Relaxed structures: R-3m PtCoO2(01-12) on Fd-3m Ti2C(110)

3 cells of PtCoO2(01-12) on 1 of Ti2C(110), with [01-1-1] along [1-10]; the film is strained by +2.0% and −1.1% in the plane and −0.1% along its normal. The learned potential PET-MAD placed the film on the substrate, for up to three pairs of terminations. DFT then relaxed up to 6 Å on each side of the interface, with the rest of the substrate held and the rest of the film rigid, and the same atoms of each slab alone.

The interface (16 C, 15 Co, 30 O, 15 Pt and 32 Ti atoms), relaxed in r2SCAN+rVV10:
108
Lattice="6.0895 0 0 0 8.6118 0 0 0 38.4" pbc="T T F"
Ti 6.088 1.114 7.747
C 0.01 3.021 7.683
C 3.052 7.747 7.679
Ti 3.042 1.04 7.75
C 1.525 1.073 9.136
C 4.568 1.076 9.134
Ti 1.422 3.2 9.077
Ti 4.675 3.202 9.072
Ti 1.631 7.561 9.071
Ti 4.467 7.564 9.073
Ti 3.046 1.043 10.599
Ti 0.002 1.108 10.596
C 0.003 3.234 10.6
C 3.048 7.528 10.597
Ti 0.001 5.34 10.71
Ti 3.044 5.425 10.712
Ti 1.453 3.279 12.127
Ti 4.636 3.278 12.124
C 1.524 5.38 12.141
C 4.568 5.381 12.141
Ti 1.589 7.486 12.123
Ti 4.499 7.486 12.127
C 0 3.229 13.644
Ti 0 5.331 13.572
Ti 3.045 5.434 13.572
C 3.045 7.535 13.644
Ti 3.045 1.025 13.716
Ti 0 1.127 13.716
Ti 4.633 3.168 15.143
C 1.526 1.089 15.156
C 4.571 1.076 15.15
Ti 1.445 3.173 15.155
Ti 1.609 7.611 15.188
Ti 4.476 7.601 15.187
Ti 0.004 1.117 16.613
Ti 3.059 1.082 16.6
C 6.081 3.225 16.657
Ti 6.051 5.311 16.69
Ti 2.997 5.526 16.712
C 3.047 7.618 16.787
C 4.518 5.333 18.057
C 1.456 5.432 18.081
Ti 4.712 3.141 18.224
Ti 1.352 3.277 18.258
Ti 1.571 7.634 18.341
Ti 4.519 7.557 18.325
Ti 3.022 4.977 19.439
Ti 5.972 5.538 19.516
O 2.073 0.154 19.959
O 2.242 3.151 20.124
Pt 4.054 0.276 20.603
Co 1.018 1.664 20.635
O 2.161 6.111 20.672
Pt 4.18 3.062 20.846
Co 0.974 7.49 20.836
Co 1.135 4.46 21.008
O 5.969 0.331 21.308
Pt 4.076 6.244 21.261
O 6.087 3.064 21.429
O 6.034 6.043 21.539
O 1.597 1.726 22.704
O 1.58 7.545 22.811
O 1.623 4.6 22.887
Co 0.441 0.337 23.247
Pt 3.481 1.755 23.3
Co 0.483 3.147 23.288
Co 0.5 6.068 23.34
Pt 3.535 4.584 23.361
Pt 3.469 7.589 23.404
O 5.416 1.759 23.817
O 5.461 4.607 23.832
O 5.421 7.52 23.84
O 0.972 0.337 25.091
O 0.976 3.194 25.119
O 0.976 6.077 25.139
Pt 2.895 0.333 25.646
Co 5.94 1.768 25.647
Pt 2.895 3.203 25.646
Co 5.94 4.638 25.647
Pt 2.895 6.074 25.646
Co 5.94 7.509 25.647
O 4.821 0.332 26.166
O 4.821 3.203 26.166
O 4.821 6.074 26.166
O 0.367 1.767 27.453
O 0.367 4.638 27.453
O 0.367 7.509 27.453
Pt 2.293 1.766 27.947
Pt 2.293 4.637 27.947
Pt 2.293 7.507 27.947
Co 5.342 0.331 27.99
Co 5.342 3.202 27.99
Co 5.342 6.072 27.99
O 4.22 1.767 28.49
O 4.22 4.637 28.49
O 4.22 7.508 28.49
O 5.838 0.331 29.828
O 5.838 3.201 29.828
O 5.838 6.072 29.828
Pt 1.71 0.332 30.24
Pt 1.71 3.203 30.24
Pt 1.71 6.073 30.24
Co 4.636 1.764 30.291
Co 4.636 4.635 30.291
Co 4.636 7.505 30.291
O 3.58 0.329 30.803
O 3.58 3.199 30.803
O 3.58 6.07 30.803

The strained slab of R-3m PtCoO2(01-12) alone (15 Co, 30 O and 15 Pt atoms), relaxed in r2SCAN+rVV10:
60
Lattice="6.0895 0 0 0 8.6118 0 0 0 24" pbc="T T F"
O 2.236 0.4 6.812
O 2.236 3.271 6.812
O 2.236 6.141 6.812
Co 1.188 1.835 7.336
Co 1.188 4.706 7.336
Co 1.188 7.576 7.336
Pt 4.11 0.4 7.383
Pt 4.11 3.271 7.383
Pt 4.11 6.141 7.383
O 6.077 0.4 7.814
O 6.077 3.27 7.814
O 6.077 6.141 7.814
O 1.595 1.835 9.147
O 1.595 4.705 9.147
O 1.595 7.576 9.147
Co 0.466 0.4 9.642
Co 0.466 3.27 9.642
Co 0.466 6.141 9.642
Pt 3.509 1.835 9.68
Pt 3.509 4.706 9.68
Pt 3.509 7.577 9.68
O 5.43 1.835 10.184
O 5.43 4.705 10.184
O 5.43 7.576 10.184
O 0.978 0.399 11.477
O 0.978 3.27 11.477
O 0.978 6.141 11.477
Pt 2.898 0.4 12.001
Co 5.944 1.835 12.001
Pt 2.898 3.27 12.001
Co 5.944 4.705 12.001
Pt 2.898 6.141 12.001
Co 5.944 7.576 12.001
O 4.824 0.399 12.52
O 4.824 3.27 12.52
O 4.824 6.14 12.52
O 0.371 1.834 13.807
O 0.371 4.705 13.807
O 0.371 7.575 13.807
Co 5.345 0.398 14.344
Pt 2.297 1.833 14.301
Co 5.345 3.269 14.344
Pt 2.297 4.704 14.301
Co 5.345 6.139 14.344
Pt 2.297 7.574 14.301
O 4.224 1.834 14.844
O 4.224 4.704 14.844
O 4.224 7.575 14.844
O 5.842 0.397 16.181
O 5.842 3.268 16.181
O 5.842 6.139 16.181
Pt 1.714 0.399 16.594
Co 4.639 1.831 16.645
Pt 1.714 3.27 16.594
Co 4.639 4.701 16.645
Pt 1.714 6.14 16.594
Co 4.639 7.572 16.645
O 3.583 0.396 17.157
O 3.583 3.266 17.157
O 3.583 6.137 17.157

The interface (16 C, 15 Co, 30 O, 15 Pt and 32 Ti atoms), relaxed in r2SCAN+rVV10:
108
Lattice="6.0895 0 0 0 8.6118 0 0 0 38.4" pbc="T T F"
Ti 0.002 1.136 7.636
C 0.007 3.052 7.589
Ti 3.046 0.985 7.694
C 4.57 1.091 9.048
Ti 1.427 3.211 8.964
Ti 4.669 3.213 8.958
C 1.526 1.091 9.051
Ti 1.596 7.594 9.052
Ti 4.496 7.596 9.05
Ti 3.048 1.032 10.508
Ti 0.003 1.127 10.5
C 0.002 3.244 10.502
C 3.047 7.522 10.52
Ti 0 5.336 10.62
Ti 3.045 5.428 10.603
Ti 1.452 3.28 12.032
Ti 4.637 3.279 12.029
C 1.524 5.381 12.047
C 4.568 5.381 12.047
Ti 1.589 7.486 12.037
Ti 4.5 7.486 12.039
Ti 0 5.331 13.48
Ti 3.045 5.434 13.48
Ti 3.045 1.025 13.624
Ti 0 1.127 13.624
C 0 3.229 13.552
C 3.045 7.535 13.552
C 1.529 1.077 15.053
C 4.564 1.079 15.057
Ti 1.433 3.177 15.087
Ti 4.643 3.171 15.081
Ti 1.61 7.595 15.082
Ti 4.499 7.601 15.08
Ti 3.045 1.048 16.509
Ti 0.005 1.103 16.482
Ti 6.078 5.29 16.603
Ti 3.065 5.451 16.627
C 3.081 7.567 16.642
C 6.068 3.176 16.65
C 1.503 5.353 17.981
C 4.561 5.428 18.034
Ti 1.58 3.149 18.053
Ti 4.56 3.245 18.139
Ti 1.595 7.534 18.099
Ti 4.493 7.632 18.308
Ti 0.017 5.008 19.395
Ti 2.913 5.411 19.475
C 2.917 7.5 19.49
O 5.44 3.124 20
O 5.32 0.126 20.126
Co 4.268 1.652 20.734
Pt 1.335 3.043 20.687
O 5.338 6.099 20.709
Pt 1.179 0.247 20.883
Co 4.341 4.468 21.005
Co 4.148 7.495 20.975
Pt 1.157 6.104 21.333
O 3.208 3.065 21.419
O 3.113 0.354 21.501
O 3.129 5.949 21.613
O 4.801 1.731 22.758
O 4.777 7.511 22.848
O 4.808 4.575 22.935
Co 3.658 0.327 23.33
Pt 0.6 1.748 23.321
Co 3.671 3.138 23.329
Pt 0.618 4.554 23.445
Co 3.687 6.029 23.397
Pt 0.588 7.561 23.438
O 2.529 1.741 23.868
O 2.554 4.581 23.896
O 2.535 7.502 23.895
O 4.176 0.314 25.163
O 4.175 3.172 25.163
O 4.176 6.055 25.195
Pt 0.006 0.311 25.702
Co 3.051 1.746 25.702
Pt 0.006 3.182 25.702
Co 3.051 4.617 25.702
Pt 0.006 6.052 25.702
Co 3.051 7.487 25.702
O 1.931 0.31 26.221
O 1.931 3.181 26.221
O 1.931 6.052 26.221
O 3.568 1.746 27.508
O 3.568 4.616 27.508
O 3.568 7.487 27.508
Co 2.453 0.309 28.045
Pt 5.494 1.744 28.003
Co 2.453 3.18 28.045
Pt 5.494 4.615 28.003
Co 2.453 6.051 28.045
Pt 5.494 7.486 28.003
O 1.331 1.745 28.546
O 1.331 4.616 28.546
O 1.331 7.486 28.546
O 2.949 0.309 29.883
O 2.949 3.179 29.883
O 2.949 6.05 29.883
Pt 4.91 0.31 30.295
Co 1.747 1.742 30.346
Pt 4.91 3.181 30.295
Co 1.747 4.613 30.346
Pt 4.91 6.052 30.295
Co 1.747 7.483 30.346
O 0.691 0.307 30.859
O 0.691 3.178 30.859
O 0.691 6.048 30.859

The interface (16 C, 15 Co, 30 O, 15 Pt and 32 Ti atoms), relaxed in r2SCAN+rVV10:
108
Lattice="6.0895 0 0 0 8.6118 0 0 0 38.4" pbc="T T F"
Ti 0.004 5.314 7.559
Ti 3.048 5.43 7.558
Ti 1.462 3.28 8.932
Ti 4.637 3.276 8.929
C 1.527 5.379 8.92
C 4.572 5.378 8.919
Ti 1.591 7.48 8.933
Ti 4.505 7.48 8.933
C 0.004 3.213 10.4
Ti 0.005 5.327 10.383
Ti 3.05 5.437 10.384
C 3.049 7.548 10.402
Ti 3.046 1.027 10.486
Ti 0.001 1.125 10.484
C 1.524 1.075 11.93
C 4.57 1.074 11.93
Ti 1.455 3.178 11.924
Ti 4.635 3.179 11.921
Ti 1.592 7.584 11.922
Ti 4.498 7.585 11.924
Ti 3.045 1.025 13.365
Ti 0 1.127 13.365
C 0 3.229 13.438
C 3.045 7.535 13.438
Ti 0 5.331 13.51
Ti 3.045 5.434 13.51
Ti 1.422 3.29 14.97
Ti 4.64 3.301 14.981
C 1.534 5.382 14.952
C 4.573 5.386 14.953
Ti 1.622 7.474 14.964
Ti 4.514 7.469 14.954
Ti 6.045 1.196 16.447
Ti 0.011 5.367 16.385
Ti 3.07 5.415 16.4
Ti 3.103 1.01 16.459
C 3.113 7.504 16.516
C 6.042 3.298 16.563
C 1.545 1.022 17.716
C 4.536 1.111 17.92
Ti 1.545 3.188 17.94
Ti 1.631 7.521 17.983
Ti 4.455 7.493 18.249
Ti 4.723 3.305 18.3
Ti 0.046 0.926 19.157
Ti 2.915 1.232 19.319
C 2.856 7.822 19.469
C 1.207 2.588 19.812
O 5.112 4.085 20.165
O 5.212 6.965 20.216
O 5.164 1.155 20.79
Co 4.083 2.683 20.945
Pt 0.975 4.225 20.881
Co 4.066 5.503 20.859
Pt 1.052 6.965 20.938
Co 4.023 8.249 21.015
Pt 1.006 1.184 21.395
O 2.936 4.115 21.469
O 2.978 1.19 21.602
O 2.959 6.85 21.602
O 4.607 5.477 22.778
O 4.607 2.657 22.925
O 4.619 8.331 22.89
Co 3.469 4.07 23.348
Pt 0.42 5.491 23.334
Co 3.514 1.192 23.411
Co 3.491 6.901 23.389
Pt 0.407 2.688 23.499
Pt 0.435 8.308 23.459
O 2.359 2.64 23.93
O 2.345 5.493 23.903
O 2.374 8.341 23.93
O 3.997 1.185 25.219
O 3.994 4.061 25.19
O 4 6.921 25.21
Pt 5.916 1.185 25.735
Co 2.872 2.62 25.736
Pt 5.916 4.056 25.735
Co 2.872 5.49 25.736
Pt 5.916 6.926 25.735
Co 2.872 8.361 25.736
O 1.752 1.185 26.255
O 1.752 4.055 26.255
O 1.752 6.926 26.255
O 3.388 2.62 27.542
O 3.388 5.49 27.542
O 3.388 8.361 27.542
Pt 5.314 2.618 28.036
Pt 5.314 5.489 28.036
Pt 5.314 8.36 28.036
Co 2.273 1.183 28.079
Co 2.273 4.054 28.079
Co 2.273 6.925 28.079
O 1.152 2.619 28.579
O 1.152 5.489 28.579
O 1.152 8.36 28.579
O 2.769 1.183 29.916
O 2.769 4.053 29.916
O 2.769 6.924 29.916
Pt 4.731 1.184 30.329
Pt 4.731 4.055 30.329
Pt 4.731 6.926 30.329
Co 1.567 2.616 30.38
Co 1.567 5.487 30.38
Co 1.567 8.357 30.38
O 0.511 1.181 30.892
O 0.511 4.052 30.892
O 0.511 6.922 30.892
